Relaxed point defects in Sr2GeTiO6 (Fm-3m)

Each is one defect in a periodic cell, named by the atoms that it adds and removes. Nearby atoms may have rearranged, and its site needn't be the most stable one. Unless it was free, the lattice is the bulk crystal's, which may come from another functional.

One O vacancy (Ge8O47Sr16Ti8), relaxed in r2SCAN:
79
Lattice="7.7046 0 -7.7046 -7.7046 -7.7046 0 0 7.7046 -7.7046" pbc="T T T"
O 3.843 3.844 -13.513
Sr 5.803 5.786 -13.49
O -0.045 0 -13.408
Sr 1.912 1.968 -13.441
O 3.843 1.896 -11.565
O 1.895 3.852 -11.557
Ti 3.86 3.852 -11.557
O 5.801 3.852 -11.557
O -0.006 -1.963 -11.543
Ti 0.005 0 -11.542
O 1.957 0 -11.501
O -0.006 1.963 -11.543
O 3.843 5.808 -11.549
O -1.987 0 -11.45
O -0.006 -3.838 -9.668
O 3.915 0 -9.663
O -0.006 3.838 -9.668
Sr 1.912 5.736 -9.673
Sr -1.903 -1.945 -9.649
Sr 1.945 -1.914 -9.619
O -3.996 0 -9.621
O -0.002 0 -9.565
Sr -1.903 1.945 -9.649
Sr 1.945 1.914 -9.619
Sr 5.803 1.919 -9.623
O 3.843 3.86 -9.601
O -0.045 -5.704 -7.705
Ti 0.005 -3.837 -7.705
O 1.957 -3.796 -7.705
O -1.987 -3.745 -7.705
O 3.915 -1.959 -7.705
O -3.996 -1.916 -7.705
O -0.002 -1.86 -7.705
Ge -7.53 0 -7.705
Ti -3.738 0 -7.705
O -1.939 0 -7.705
Ge 0.077 0 -7.705
O 1.961 0 -7.705
Ti 3.944 0 -7.705
O 5.894 0 -7.705
O -3.996 1.916 -7.705
O -0.002 1.86 -7.705
O 3.915 1.959 -7.705
O -1.987 3.745 -7.705
Ti 0.005 3.837 -7.705
O 1.957 3.796 -7.705
Ge 3.847 3.859 -7.705
O -0.045 5.704 -7.705
Sr -1.901 -5.786 -5.786
O -3.862 -3.844 -5.808
Sr -1.903 -1.945 -5.76
Sr 1.945 -1.914 -5.79
O -3.996 0 -5.788
O -0.002 0 -5.844
Sr -1.903 1.945 -5.76
Sr 1.945 1.914 -5.79
O -0.006 -3.838 -5.741
Sr -5.793 -1.968 -5.736
O 3.915 0 -5.746
O -0.006 3.838 -5.741
O -1.987 0 -3.959
O -5.809 -3.852 -3.852
Ti -3.845 -3.852 -3.852
O -1.904 -3.852 -3.852
Ge 0 -3.852 -3.852
O -0.006 -1.963 -3.866
O -3.862 -1.896 -3.86
Ge -3.858 0 -3.859
Ti 0.005 0 -3.867
O 1.957 0 -3.909
O -0.006 1.963 -3.866
Ge 0 3.852 -3.852
O -3.862 -5.808 -3.844
Ge 3.847 0 -3.846
Sr -5.793 -5.736 -1.968
O -0.045 0 -2.001
O -3.862 -3.86 -1.896
Sr -1.901 -1.919 -1.919
Ge -3.858 -3.859 0
